Relaxed structures from a DFT study of an As dangling bond (backed by one Al, one Ga and one In) near the interface of Al2O3 on As-terminated In0.5Ga0.5As(001)

They can include metastable forms and reference structures, such as a clean host or a free molecule. Learned potentials proposed many of the starting structures, and made any amorphous part.

A reaction's end (Al58As56Ga24H4In24O81), relaxed in r2SCAN:
247
Lattice="11.849 0 0 0 11.7451 0 -0.5169 -0.4714 31.2563" pbc="T T T"
H 6.504 0.301 0.019
As 0.935 0.642 0.234
As 7.534 1.363 0.342
As 8.212 7.73 0.275
As 10.742 4.795 0.398
As 0.791 6.427 0.47
As 3.581 9.384 0.616
As 9.741 9.641 0.689
In 5.892 8.671 1.525
In 0.085 2.712 1.552
In 5.699 3.048 1.634
Ga 2.737 11.482 1.6
Ga 2.831 5.532 1.736
Ga 9.119 5.924 1.862
In 0.001 8.525 1.888
Ga 8.742 11.56 2.024
As 4.202 1.303 3.01
As 7.504 4.365 3.06
As 4.288 7.093 3.079
As 10.224 1.373 3.175
As 1.535 4.089 3.27
As 1.508 10.099 3.292
As 7.299 10.057 3.301
As 10.242 7.259 3.524
Ga 8.765 2.787 4.597
In 5.815 5.664 4.642
Ga 2.908 8.559 4.621
Ga 2.924 2.675 4.67
In 5.717 11.643 4.653
In 11.708 11.558 4.706
In -0.029 5.593 4.76
Ga 8.731 8.673 4.818
As 1.512 1.26 6.149
As 7.391 1.328 6.091
As 4.253 4.173 6.142
As 4.196 10.09 6.123
As 10.104 4.198 6.155
As 1.544 7.145 6.15
As 7.352 7.151 6.177
As 10.118 10.137 6.217
In -0.107 2.736 7.604
Ga 2.876 5.663 7.591
Ga 8.747 5.701 7.617
In -0.099 8.609 7.617
In 5.787 8.657 7.642
Ga 2.837 11.529 7.626
Ga 8.741 11.62 7.61
In 5.825 2.741 7.651
As 4.207 1.262 9.1
As 10.12 1.3 9.076
As 1.476 4.238 9.061
As 7.389 4.253 9.108
As 4.192 7.142 9.071
As 10.109 7.167 9.086
As 1.472 10.088 9.107
As 7.393 10.147 9.085
Ga 2.831 2.767 10.526
Ga 8.775 2.784 10.531
In -0.165 5.664 10.547
Ga 2.825 8.58 10.549
In 5.756 5.701 10.584
Ga 8.75 8.676 10.555
In -0.141 11.573 10.553
In 5.811 11.575 10.611
As 1.428 1.357 11.99
As 7.411 1.378 12.027
As 1.409 7.139 12.009
As 7.352 7.203 12.007
As 4.224 10.021 11.998
As 10.121 10.136 12.047
As 4.164 4.21 12.057
As 10.12 4.181 12.053
Ga 2.828 -0.183 13.303
Ga 8.697 5.689 13.406
Ga 8.801 -0.045 13.486
Ga 2.71 5.639 13.488
In -0.148 8.625 13.512
In -0.13 2.759 13.608
In 5.829 2.813 13.562
In 5.793 8.61 13.603
As 4.16 1.228 14.793
As 1.455 10.234 14.819
As 4.037 7.089 14.937
As 10 7.12 14.877
As 7.448 10.251 14.892
As 1.413 4.226 15.149
As 7.341 4.406 15.055
As 10.152 1.323 15.154
Ga 2.872 8.837 16.269
Ga 8.812 8.762 16.322
In 5.652 -0.222 16.36
Ga 2.797 2.496 16.419
Ga 8.715 2.921 16.469
In 11.545 5.764 16.496
In 5.541 5.7 16.592
In -0.067 11.493 16.623
As 0.78 7.955 17.506
As 6.603 7.962 17.513
H 8.426 0.326 17.744
As 2.129 0.569 17.808
As 7.319 1.363 17.756
As 4.553 3.502 17.779
As 10.666 9.445 17.937
As 4.683 9.591 17.857
As 9.966 4.52 18.25
H 1.114 7.673 18.957
Al 2.979 3.971 19.438
O 9.583 -0.237 19.737
O 1.375 4.679 19.742
O 6.856 5.905 19.832
Al -0.195 3.757 19.863
Al 6.897 7.856 19.913
O -0.031 1.969 19.958
Al 8.611 5.724 19.988
Al 1.547 1.068 20.094
Al 7.435 1.758 20.182
O 6.914 9.629 20.184
O 4.495 0.384 20.307
O 8.745 7.502 20.413
Al 10.37 1.063 20.492
O 9.1 2.348 20.52
Al 8.302 10.687 20.515
O 3.79 5.186 20.552
Al 5.592 10.839 20.602
Al 4.479 1.999 20.747
O 2.713 2.522 20.66
O 6.085 2.821 20.703
O 7.094 0.184 20.94
Al 5.447 5.762 20.878
Al 2.094 5.868 21.03
O 5.424 7.531 21.078
O 1.107 -0.1 21.301
O 2.596 7.545 21.399
O 11.115 3.872 21.589
O 8.713 4.973 21.619
O 0.347 6.411 21.581
Al 9.807 8.273 21.676
O -0.347 8.914 21.857
O 9.092 9.904 21.89
Al 9.297 3.329 22.021
Al 4.112 8.333 22
O 4.689 10.056 21.989
O 10.46 0.762 22.274
O 6.209 5.149 22.409
Al 1.041 7.866 22.391
Al 0.607 10.421 22.388
O 4.396 2.686 22.488
Al 6.157 3.348 22.46
O 1.953 4.79 22.488
Al 0.148 5.014 22.617
O 7.764 2.56 22.665
Al 2.69 3.224 22.714
Al 7.892 5.918 22.936
O 9.259 7.183 22.999
O 1.881 9.406 23.046
Al 9.691 10.9 23.227
Al 11.383 1.868 23.322
O 1.21 2.457 23.283
Al 4.748 11.001 23.552
O 10.062 3.01 23.676
O 4.073 7.723 23.703
O 5.85 0.76 23.776
O 11.366 10.768 23.833
O 8.441 0.085 24.05
O 3.492 0.545 24.082
Al 7.407 1.532 24.076
O 1.215 7.274 24.08
O 7.06 7.095 24.212
O 6.098 3.154 24.317
O 11.394 5.188 24.299
O 6.088 10.018 24.329
Al 4.6 1.965 24.448
O 8.278 4.871 24.404
O 9.014 9.478 24.51
O 3.201 3.335 24.6
Al 8.768 7.755 24.623
Al 2.546 8.561 24.556
Al 5.365 7.186 24.767
O 3.717 9.987 24.815
Al 9.927 4.297 24.897
Al 7.659 10.475 24.929
O -0.058 1.44 25.002
Al 6.66 4.608 25.14
Al 1.486 2.443 25.17
O 5.11 5.482 25.281
Al 0.813 6.035 25.317
Al -0.173 -0.239 25.41
Al 2.968 -0.271 25.627
Al 3.582 4.636 25.814
O 7.784 1.652 25.921
O 2.488 5.949 25.935
Al 5.266 9.86 25.949
O 1.313 10.783 25.942
O 9.506 7.012 25.977
O 2.416 1.344 26.221
O 0.952 3.784 26.172
O 4.896 2.036 26.287
O 5.27 8.104 26.287
O 2.196 8.476 26.316
O 9.811 3.452 26.448
O 10.281 0.088 26.502
Al 9.438 1.677 26.641
O 7.062 10.232 26.555
O 6.805 4.101 26.796
O 4.374 11.153 26.816
Al 6.478 2.352 26.925
O 0.273 6.723 26.867
Al 10.583 7.569 27.216
O 11.11 9.275 27.242
Al 1.103 9.592 27.34
Al 3.402 2.07 27.505
O 3.418 3.889 27.465
Al 2.116 7.016 27.467
Al 1.082 3.713 27.929
Al 5.175 7.659 28.027
Al 10.569 10.832 27.994
Al 7.654 10.069 28.214
Al 9.645 3.754 28.298
O 3.797 6.584 28.27
O 9.237 1.992 28.404
Al 6.736 4.931 28.353
O 6.596 6.67 28.396
O 8.404 8.546 28.413
O 0.404 11.142 28.381
O 1.735 2.128 28.532
O 11.318 4.139 28.632
Al 4.687 11.266 28.574
O 6.759 2.186 28.666
O 1.633 5.359 28.67
O 1.738 8.479 28.659
O 4.689 9.22 28.735
O 8.991 11.178 28.714
O 4.362 1.374 28.849
O 8.445 4.977 28.773
O 10.338 6.805 28.826
O 6.496 11.273 28.872
Al 3.561 4.95 29.027
Al 8.441 6.925 29.086
O 2.925 11.06 29.132
Al 7.883 0.849 29.214
O 5.349 4.296 29.202
Al 1.498 0.48 29.331
Al -0.111 5.756 29.332
Al 3.045 9.304 29.557
Al 5.319 2.572 29.761
H 9.521 9.534 30.517
As 3.214 3.542 31.188

A reaction's end (Al58As56Ga24H4In24O81), relaxed in HSE06:
247
Lattice="11.849 0 0 0 11.7451 0 -0.5169 -0.4714 31.2563" pbc="T T T"
As 0.93 0.735 0.222
As 7.95 2.075 0.237
As 4.154 4.715 0.199
As 8.12 7.744 0.27
As 10.658 4.831 0.395
H 5.257 5.744 0.393
As 0.665 6.497 0.492
As 3.462 9.339 0.636
As 9.598 9.692 0.649
In 11.813 2.756 1.561
In 5.792 8.727 1.555
Ga 2.658 11.47 1.598
Ga 8.527 0.005 1.748
In 5.72 2.941 1.68
Ga 2.629 5.719 1.893
Ga 9.01 5.932 1.857
In 11.695 8.608 1.88
As 4.115 1.304 3.012
As 10.094 1.387 3.106
As 7.387 4.411 3.107
As 4.194 7.193 3.176
As 7.252 10.175 3.207
As 1.419 4.12 3.292
As 1.397 10.132 3.295
As 10.146 7.282 3.509
Ga 8.696 2.83 4.577
In 5.661 11.665 4.644
Ga 2.851 2.725 4.675
In 5.721 5.719 4.687
Ga 2.812 8.639 4.672
In 11.595 11.618 4.665
In 11.726 5.645 4.777
Ga 8.657 8.75 4.765
As 1.421 1.294 6.127
As 7.324 1.363 6.081
As 4.134 10.152 6.143
As 4.178 4.205 6.161
As 10.032 4.23 6.159
As 1.455 7.186 6.168
As 7.286 7.227 6.161
As 10.048 10.181 6.201
Ga 8.674 -0.087 7.604
In 5.769 2.773 7.648
In 11.68 2.777 7.6
Ga 2.799 5.702 7.603
Ga 8.678 5.753 7.603
In 5.722 8.702 7.647
In 11.671 8.659 7.618
Ga 2.764 11.588 7.627
As 4.151 1.305 9.102
As 10.068 1.333 9.071
As 1.408 4.269 9.07
As 7.327 4.294 9.1
As 4.138 7.178 9.071
As 10.05 7.205 9.087
As 1.406 10.128 9.103
As 7.332 10.184 9.088
Ga 2.781 2.806 10.533
Ga 8.723 2.821 10.522
In 11.628 5.706 10.547
Ga 2.77 8.62 10.545
In 5.756 -0.132 10.608
In 11.654 -0.134 10.554
In 5.703 5.737 10.582
Ga 8.694 8.71 10.559
As 1.381 1.385 11.994
As 7.364 1.408 12.023
As 10.079 4.212 12.049
As 1.361 7.17 12.009
As 7.3 7.23 12.011
As 4.184 10.052 11.994
As 10.08 10.164 12.049
As 4.128 4.242 12.062
Ga 2.794 -0.152 13.304
Ga 8.655 5.713 13.405
Ga 8.76 -0.018 13.485
Ga 2.674 5.674 13.488
In -0.187 8.656 13.513
In -0.168 2.794 13.603
In 5.794 2.842 13.56
In 5.749 8.643 13.601
As 4.138 1.253 14.796
As 1.428 10.252 14.819
As 4.011 7.121 14.941
As 9.97 7.143 14.874
As 7.403 10.275 14.895
As 10.129 1.345 15.147
As 1.379 4.255 15.144
As 7.313 4.423 15.059
Ga 8.781 8.785 16.31
Ga 2.849 8.866 16.281
In 5.621 -0.195 16.373
Ga 2.776 2.533 16.414
Ga 8.7 2.937 16.47
In 11.522 5.794 16.486
In -0.082 -0.224 16.608
In 5.514 5.723 16.58
As 0.738 7.988 17.493
As 6.575 7.979 17.51
H 8.428 0.33 17.733
As 2.129 0.578 17.785
As 7.319 1.366 17.764
As 4.567 3.512 17.758
As 10.641 9.48 17.91
As 4.679 9.606 17.865
As 9.991 4.513 18.247
H 1.058 7.695 18.944
Al 3.011 3.955 19.446
O 9.599 -0.228 19.744
O 1.412 4.666 19.756
O 6.881 5.907 19.829
Al -0.162 3.751 19.867
Al 6.916 7.851 19.907
O -0.004 1.965 19.966
Al 8.635 5.72 19.977
Al 1.568 1.055 20.082
Al 7.467 1.747 20.192
O 6.942 9.623 20.191
O 4.519 0.357 20.32
O 8.776 7.494 20.399
Al 10.4 1.059 20.504
O 9.133 2.344 20.523
Al 8.33 10.679 20.516
O 3.825 5.169 20.562
Al 5.626 10.827 20.622
O 2.749 2.501 20.66
O 6.099 2.796 20.711
Al 4.503 1.967 20.765
O 7.123 0.172 20.947
Al 5.478 5.755 20.878
Al 2.136 5.844 21.046
O 5.453 7.52 21.088
O 1.126 -0.12 21.279
O 2.637 7.524 21.408
O 11.151 3.871 21.592
O 8.746 4.965 21.604
O 0.397 6.388 21.603
Al 9.837 8.255 21.663
O -0.311 8.888 21.848
O 9.134 9.884 21.877
Al 9.339 3.33 22.017
Al 4.144 8.325 22.011
O 4.736 10.041 22.016
O 10.499 0.749 22.282
O 6.245 5.131 22.403
Al 1.083 7.854 22.387
Al 0.641 10.402 22.367
O 4.42 2.658 22.499
Al 6.183 3.33 22.461
O 1.996 4.765 22.501
O 7.799 2.555 22.648
Al 0.198 4.987 22.633
Al 2.719 3.199 22.733
Al 7.926 5.897 22.922
O 9.268 7.174 22.985
O 1.926 9.4 23.029
Al 9.731 10.856 23.224
Al 11.42 1.851 23.33
O 1.245 2.431 23.3
Al 4.794 10.981 23.581
O 10.109 3.006 23.672
O 4.104 7.726 23.716
O 5.894 0.75 23.754
O 11.405 10.732 23.82
O 8.469 0.027 24.017
Al 7.473 1.488 24.019
O 3.542 0.516 24.116
O 1.24 7.298 24.085
O 7.085 7.043 24.241
O 6.122 3.155 24.312
O -0.398 5.173 24.319
Al 4.639 1.943 24.435
O 8.321 4.856 24.383
O 6.128 10.008 24.371
O 9.041 9.441 24.519
O 3.227 3.296 24.609
Al 8.801 7.719 24.624
Al 2.579 8.571 24.556
Al 5.386 7.181 24.785
O 3.764 9.97 24.847
Al 9.965 4.292 24.898
O -0.016 1.398 25
Al 7.707 10.451 24.957
Al 6.679 4.64 25.098
Al 1.537 2.388 25.201
O 5.107 5.476 25.259
Al 0.822 6.09 25.321
Al -0.125 -0.282 25.397
Al 3.025 -0.296 25.669
O 7.9 1.669 25.809
Al 3.595 4.609 25.804
O 2.478 5.901 25.94
O 1.359 10.741 25.935
O 9.579 6.985 25.955
Al 5.317 9.843 25.99
O 0.996 3.68 26.233
O 2.466 1.301 26.277
O 4.943 1.978 26.258
O 5.325 8.086 26.315
O 2.229 8.435 26.311
O 9.864 3.454 26.446
O 10.333 0.051 26.484
Al 9.524 1.669 26.605
O 7.108 10.246 26.592
O 6.82 4.104 26.746
Al 6.556 2.341 26.756
O 0.303 6.707 26.906
O 4.418 11.109 26.873
Al 10.594 7.549 27.242
O 11.15 9.249 27.266
Al 1.141 9.552 27.338
O 3.511 3.853 27.448
Al 3.503 2.034 27.532
Al 2.152 6.984 27.47
Al 1.116 3.654 27.97
Al 5.209 7.614 28.049
Al 10.634 10.824 27.987
O 3.836 6.524 28.248
Al 9.696 3.708 28.303
Al 6.761 4.848 28.345
Al 7.694 10.016 28.254
O 9.379 1.935 28.371
O 6.902 2.023 28.418
O 6.592 6.581 28.43
O 8.405 8.465 28.381
O 0.473 11.121 28.375
O 1.859 2.126 28.611
Al 4.756 11.218 28.637
O 11.361 4.099 28.671
O 1.688 5.285 28.7
O 1.787 8.447 28.651
O 9.053 11.116 28.707
O 8.467 4.913 28.756
O 10.345 6.753 28.829
O 4.711 9.155 28.779
O 4.459 1.335 28.893
Al 3.618 4.887 28.97
O 6.551 11.172 29.004
Al 8.443 6.86 29.1
Al 7.998 0.804 29.199
O 5.43 4.094 29.209
O 2.987 11.037 29.185
Al 1.56 0.455 29.347
Al -0.083 5.725 29.34
Al 3.068 9.274 29.582
Al 5.674 2.353 29.69
H 9.493 9.434 30.475

A reaction's end (Al58As56Ga24H4In24O81), relaxed in HSE06:
247
Lattice="11.849 0 0 0 11.7451 0 -0.5169 -0.4714 31.2563" pbc="T T T"
As 0.935 0.687 0.237
As 4.322 5.02 0.205
As 8.17 7.755 0.247
As 7.947 2.059 0.255
As 10.47 4.651 0.297
As 0.432 6.37 0.256
As 9.671 9.689 0.645
As 3.488 9.29 0.662
Ga 2.25 5.136 1.291
In 5.877 8.75 1.454
In 11.714 2.674 1.56
In 5.625 3.094 1.569
Ga 2.69 11.449 1.605
Ga 8.536 0 1.738
Ga 8.973 5.872 1.824
In 11.761 8.507 1.837
H 3.51 6.592 2.66
As 4.158 1.329 2.954
As 10.08 1.34 3.144
As 7.375 4.373 3.099
As 7.273 10.181 3.185
As 1.362 4.084 3.261
As 1.416 10.087 3.281
As 10.139 7.25 3.447
As 4.496 7.456 3.428
In 5.695 -0.044 4.607
Ga 2.873 2.704 4.604
Ga 8.706 2.834 4.58
Ga 8.686 8.751 4.733
In 11.626 11.585 4.661
In 5.833 5.69 4.77
In 11.731 5.684 4.755
Ga 2.849 8.737 4.771
As 1.445 1.302 6.1
As 7.342 1.372 6.087
As 4.171 4.201 6.128
As 10.064 4.242 6.15
As 1.482 7.194 6.163
As 7.363 7.244 6.201
As 4.185 10.237 6.19
As 10.068 10.169 6.196
Ga 8.694 -0.088 7.598
In 5.771 2.787 7.635
In 11.703 2.778 7.583
Ga 2.815 5.7 7.598
Ga 8.735 5.762 7.63
In 11.692 8.659 7.622
Ga 2.787 -0.105 7.651
In 5.754 8.715 7.65
As 4.172 1.337 9.126
As 10.089 1.338 9.061
As 1.424 4.27 9.067
As 7.343 4.301 9.089
As 4.157 7.185 9.058
As 10.088 7.215 9.114
As 1.427 10.145 9.095
As 7.357 10.194 9.098
Ga 2.796 2.826 10.549
Ga 8.736 2.825 10.514
Ga 2.788 8.631 10.537
In 5.776 -0.122 10.613
In 11.67 -0.126 10.552
In 5.722 5.747 10.575
In 11.657 5.705 10.56
Ga 8.716 8.719 10.57
As 1.392 1.395 11.995
As 7.38 1.418 12.026
As 10.089 4.215 12.048
As 1.384 7.182 12.01
As 7.314 7.238 12.012
As 4.198 10.061 11.992
As 4.146 4.262 12.068
As 10.098 10.176 12.055
Ga 2.804 -0.145 13.304
Ga 8.667 5.718 13.407
Ga 8.772 -0.009 13.491
Ga 2.689 5.688 13.495
In -0.172 8.66 13.515
In -0.162 2.798 13.606
In 5.805 2.851 13.563
In 5.76 8.65 13.601
As 4.145 1.262 14.796
As 1.438 10.26 14.82
As 4.021 7.134 14.947
As 9.982 7.149 14.876
As 7.412 10.282 14.896
As 1.385 4.263 15.143
As 7.321 4.431 15.063
As 10.136 1.353 15.153
Ga 8.79 8.791 16.313
Ga 2.855 8.875 16.286
In 5.628 -0.187 16.371
Ga 2.778 2.54 16.413
Ga 8.705 2.944 16.477
In 11.527 5.796 16.494
In -0.076 -0.219 16.608
In 5.519 5.729 16.584
As 0.747 7.992 17.497
As 6.579 7.985 17.512
H 8.426 0.337 17.734
As 2.131 0.585 17.786
As 7.318 1.374 17.764
As 4.559 3.524 17.763
As 10.65 9.485 17.913
As 4.685 9.616 17.867
As 9.99 4.512 18.251
H 1.071 7.704 18.948
Al 2.997 3.955 19.45
O 9.582 -0.233 19.742
O 1.395 4.664 19.766
O 6.866 5.906 19.833
Al -0.174 3.743 19.88
Al 6.902 7.846 19.91
O -0.013 1.955 19.97
Al 8.622 5.716 19.975
Al 1.561 1.046 20.087
Al 7.455 1.744 20.194
O 6.926 9.614 20.202
O 4.496 0.349 20.323
O 8.766 7.49 20.385
Al 10.388 1.051 20.503
O 9.124 2.338 20.523
Al 8.312 10.676 20.517
O 3.807 5.167 20.569
Al 5.603 10.816 20.618
O 2.737 2.499 20.657
O 6.083 2.79 20.705
Al 4.487 1.96 20.763
O 7.102 0.167 20.939
Al 5.46 5.751 20.879
Al 2.114 5.838 21.059
O 5.432 7.514 21.091
O 1.124 -0.136 21.282
O 2.609 7.515 21.43
O 11.141 3.858 21.607
O 8.731 4.956 21.6
O 0.374 6.374 21.627
Al 9.823 8.251 21.651
O -0.325 8.877 21.854
O 9.125 9.882 21.871
Al 9.326 3.322 22.019
Al 4.121 8.313 22.021
O 4.709 10.031 22.015
O 10.494 0.741 22.279
O 6.228 5.122 22.402
Al 1.054 7.835 22.422
Al 0.63 10.389 22.372
O 4.407 2.647 22.498
Al 6.167 3.322 22.456
O 1.986 4.763 22.514
O 7.782 2.548 22.638
Al 2.712 3.197 22.738
Al 0.186 4.973 22.657
Al 7.907 5.886 22.916
O 9.241 7.171 22.965
O 1.899 9.38 23.054
Al 9.72 10.855 23.22
Al 11.41 1.847 23.33
O 1.235 2.432 23.297
Al 4.774 10.97 23.578
O 10.088 2.991 23.675
O 4.079 7.712 23.727
O 5.881 0.736 23.758
O 11.392 10.727 23.823
O 8.454 0.03 24.002
Al 7.457 1.489 24.019
O 3.528 0.504 24.117
O 1.193 7.281 24.13
O 7.065 7.041 24.229
O 6.11 3.141 24.306
O 11.431 5.153 24.343
Al 4.628 1.931 24.439
O 8.3 4.848 24.379
O 6.107 9.994 24.361
O 9.018 9.447 24.508
O 3.224 3.29 24.61
Al 8.774 7.727 24.592
Al 2.554 8.553 24.575
Al 5.372 7.173 24.788
Al 9.938 4.275 24.904
O 3.744 9.956 24.855
Al 7.682 10.461 24.939
O -0.014 1.392 24.997
Al 6.659 4.624 25.095
Al 1.533 2.386 25.197
O 5.091 5.467 25.264
Al -0.13 -0.287 25.398
Al 0.791 6.055 25.376
Al 3.01 -0.304 25.673
O 7.89 1.658 25.809
Al 3.576 4.601 25.82
O 9.586 6.993 25.9
O 1.35 10.732 25.946
O 2.464 5.903 25.954
Al 5.303 9.843 25.986
O 1.013 3.696 26.221
O 2.459 1.298 26.273
O 4.937 1.964 26.26
O 5.325 8.087 26.314
O 2.197 8.413 26.33
O 10.331 0.056 26.487
O 9.847 3.443 26.451
Al 9.511 1.669 26.614
O 7.086 10.28 26.576
O 6.812 4.085 26.737
Al 6.55 2.324 26.765
O 4.395 11.095 26.881
O 0.254 6.652 27.015
Al 10.518 7.599 27.216
O 11.144 9.261 27.25
Al 1.136 9.546 27.357
Al 3.499 2.019 27.536
O 3.497 3.838 27.462
Al 2.196 6.968 27.494
Al 1.156 3.648 27.966
Al 5.222 7.615 28.049
Al 10.631 10.835 27.989
O 3.869 6.513 28.23
Al 7.682 10.032 28.231
Al 9.703 3.699 28.337
Al 6.768 4.835 28.331
O 8.385 8.472 28.307
O 9.387 1.925 28.384
O 6.903 1.997 28.423
O 6.599 6.574 28.42
O 0.473 11.105 28.388
O 1.848 2.1 28.606
O -0.472 4.127 28.6
Al 4.749 11.202 28.645
O 8.468 4.916 28.728
O 1.725 5.306 28.655
O 1.787 8.429 28.67
O 9.047 11.112 28.706
O 10.271 6.792 28.778
O 4.709 9.145 28.787
O 4.455 1.315 28.89
Al 3.652 4.885 29.008
Al -0.062 5.822 29.042
O 6.542 11.157 29.015
Al 8.415 6.874 29.059
Al 8.007 0.804 29.218
O 5.452 4.065 29.181
O 2.984 11.016 29.213
Al 1.56 0.441 29.363
Al 3.072 9.253 29.606
Al 5.664 2.338 29.687
H 9.533 9.44 30.462
